MgTl2SiTeSe3 (Cm)

MgTl2SiTeSe3 was modelled from MgTl2SiTe4 (I-42m; itself a constructed crystal) by replacing 75% of the Te by Se in an ordered pattern.

Method
We optimised the atoms and lattice with plane-wave r2SCAN in VASP, keeping the symmetry. For comparison we relaxed it with the hybrid HSE06 (VASP) and PBEsol (VASP).

Computing times, on virtual CPUs of a shared Intel Xeon server
Method | k-points | One run
r2SCAN (VASP) | 4×4×4 | not given
PBEsol (VASP) | 4×4×4 | not given
TASK (GPAW) | 4×4×4 | 3 min on 2 CPUs
HSE06 (VASP) | 2×2×2 | not given
HSEsol (VASP) | 3×3×3 | not given
One run is the wall time to compute the 8-atom cell from scratch, at fixed geometry with those k-points, plus any analysis of its bands, orbitals and charges, which differs between methods. Semilocal runs correct the energies, forces and stresses of HSE06 (VASP) and HSEsol (VASP) for a coarse k-mesh, and a single run's time leaves them out.

Spin-orbit coupling is left out of the properties listed below, though the crystal holds Te and Tl. The HSE06 k-mesh is coarse, which can put its gap about 0.1 eV off.

Properties
Property | Method and value
Band gap (eV) | r2SCAN gives 1.04, HSE06 gives 1.43, PBEsol gives 0.47
Formation energy (eV/atom) | r2SCAN gives −0.707, HSE06 gives −0.683, PBEsol gives −0.560
Volume per atom (Å³) | r2SCAN gives 28.73, HSE06 gives 29.20, PBEsol gives 26.96
Bulk modulus (GPa) | r2SCAN gives 23, PBEsol gives 27

In r2SCAN the gap is nearly direct; the valence edge is mainly Te p, Se p and Tl s; the conduction edge is mainly Tl p.

Stability
At 0 K, PBEsol finds no imaginary vibration at the zone centre, though HSE06 finds a vibration that is very soft or unstable. Its r2SCAN energy of mixing from MgTl2SiTe4 and MgTl2SiSe4 in the I-42m structure is +6 meV/atom.

Structure
{"space_group": "Cm (No. 8)", "abc_angstrom": [6.639, 11.901, 6.609], "angles": [90, 118.31, 90], "sites": [["Mg", "2a", 0.993, 0, 0.9726], ["Si", "2a", 0.4894, 0, 0.0032], ["Se", "4b", 0.2826, 0.1545, 0.0021], ["Se", "2a", 0.5572, 0, 0.6926], ["Te", "2a", 0.8879, 0, 0.3435], ["Tl", "4b", 0.2536, 0.2264, 0.4919]]}